Relaxed crystal structures

InSnCl3 (Cmc21), relaxed in r2SCAN+rVV10:
{"group": "Cmc2_1", "cell": {"a": 4.217, "b": 12.822, "c": 10.719}, "sites": [["In", "4a", 0, 0.2267, 0.25], ["Sn", "4a", 0, 0.0411, -0.016], ["Cl", "4a", 0, 0.8994, 0.2543], ["Cl", "4a", 0, 0.6919, 0.0011], ["Cl", "4a", 0, 0.5897, 0.4112]]}

SrTiCl6 (R-3), relaxed in r2SCAN+rVV10:
{"group": "R-3", "cell": {"a": 6.369, "c": 17.792}, "sites": [["Ti", "3a", 0, 0, 0], ["Sr", "3b", 0, 0, 0.5], ["Cl", "18f", 0.3195, 0.0381, 0.0754]]}

SrTiCl6 (R3), relaxed in r2SCAN+rVV10:
{"group": "R3", "cell": {"a": 6.779, "c": 16.159}, "sites": [["Ti", "3a", 0, 0, 0], ["Sr", "3a", 0, 0, 0.2908], ["Cl", "9b", 0.2494, -0.0594, 0.0823], ["Cl", "9b", 0.7569, 0.0658, 0.915]]}

SrTiCl6 (P1), relaxed in r2SCAN+rVV10:
{"group": "P1", "cell": {"a": 6.908, "b": 6.512, "c": 5.951, "alpha": 65.82, "beta": 104.05, "gamma": 120.64}, "sites": [["Ti", "1a", 0, 0, 0], ["Sr", "1a", 0.3485, 0.7524, 0.8337], ["Cl", "1a", 0.2382, 0.8248, 0.2853], ["Cl", "1a", 0.0799, 0.2607, 0.2111], ["Cl", "1a", 0.6844, 0.6859, 0.2248], ["Cl", "1a", 0.7915, 0.1816, 0.6935], ["Cl", "1a", 0.9203, 0.7358, 0.7807], ["Cl", "1a", 0.3316, 0.3072, 0.7727]]}

SrTiCl6 (P1), relaxed in r2SCAN:
{"group": "P1", "cell": {"a": 6.977, "b": 6.657, "c": 6.054, "alpha": 65.82, "beta": 104.83, "gamma": 120.76}, "sites": [["Ti", "1a", 0, 0, 0], ["Sr", "1a", 0.3428, 0.7395, 0.8388], ["Cl", "1a", 0.2383, 0.8299, 0.2808], ["Cl", "1a", 0.0793, 0.2572, 0.2079], ["Cl", "1a", 0.6899, 0.6896, 0.2198], ["Cl", "1a", 0.78, 0.1671, 0.7021], ["Cl", "1a", 0.9256, 0.7456, 0.7785], ["Cl", "1a", 0.3218, 0.3084, 0.7742]]}

SnBrCl (P3m1), relaxed in r2SCAN:
{"group": "P3m1", "cell": {"a": 4.306, "c": 6.287}, "sites": [["Sn", "1a", 0, 0, 0], ["Cl", "1b", "1/3", "2/3", 0.2301], ["Br", "1c", "2/3", "1/3", 0.7318]]}

SrInCl3 (Cmc21), relaxed in r2SCAN+rVV10:
{"group": "Cmc2_1", "cell": {"a": 4.312, "b": 13.231, "c": 10.585}, "sites": [["In", "4a", 0, 0.2554, 0.265], ["Sr", "4a", 0, 0.0027, 0.0054], ["Cl", "4a", 0, 0.9181, 0.2539], ["Cl", "4a", 0, 0.6439, 0.0446], ["Cl", "4a", 0, 0.6358, 0.4526]]}

Sn4Br7Cl (Pm), relaxed in r2SCAN+rVV10:
{"group": "Pm", "cell": {"a": 8.335, "b": 4.425, "c": 9.777, "beta": 91.54}, "sites": [["Sn", "1a", 0.238, 0, 0.077], ["Sn", "1a", 0.7259, 0, 0.436], ["Sn", "1b", 0.7848, 0.5, 0.9382], ["Sn", "1b", 0.2732, 0.5, 0.5653], ["Cl", "1a", 0.1547, 0, 0.4309], ["Br", "1a", 0.6532, 0, 0.0877], ["Br", "1b", 0.8723, 0.5, 0.5813], ["Br", "1b", 0.3628, 0.5, 0.9226], ["Br", "1a", 0.0249, 0, 0.8524], ["Br", "1a", 0.531, 0, 0.6597], ["Br", "1b", 0.9943, 0.5, 0.165], ["Br", "1b", 0.4755, 0.5, 0.3432]]}

SrTiCl6 (P-1), relaxed in r2SCAN+rVV10:
{"group": "P-1", "cell": {"a": 6.708, "b": 6.624, "c": 11.401, "alpha": 75.38, "beta": 93.39, "gamma": 118.74}, "sites": [["Ti", "2i", 0.6762, 0.4197, 0.2605], ["Sr", "2i", 1.0396, 0.1383, 0.174], ["Cl", "2i", 0.9475, 0.3349, 0.3584], ["Cl", "2i", 0.7636, 0.706, 0.3651], ["Cl", "2i", 0.3651, 0.137, 0.3825], ["Cl", "2i", 0.465, 0.5725, 0.1329], ["Cl", "2i", 0.6113, 0.1541, 0.1407], ["Cl", "2i", 1.0009, 0.7302, 0.0988]]}

SrTiCl6 (P42/m), relaxed in r2SCAN+rVV10:
{"group": "P4_2/m", "cell": {"a": 6.426, "c": 10.317}, "sites": [["Sr", "2e", 0, 0, 0.25], ["Ti", "2d", 0.5, 0, 0], ["Cl", "4j", 0.1869, 0.199, 0], ["Cl", "8k", 0.3644, 0.7794, 0.1582]]}
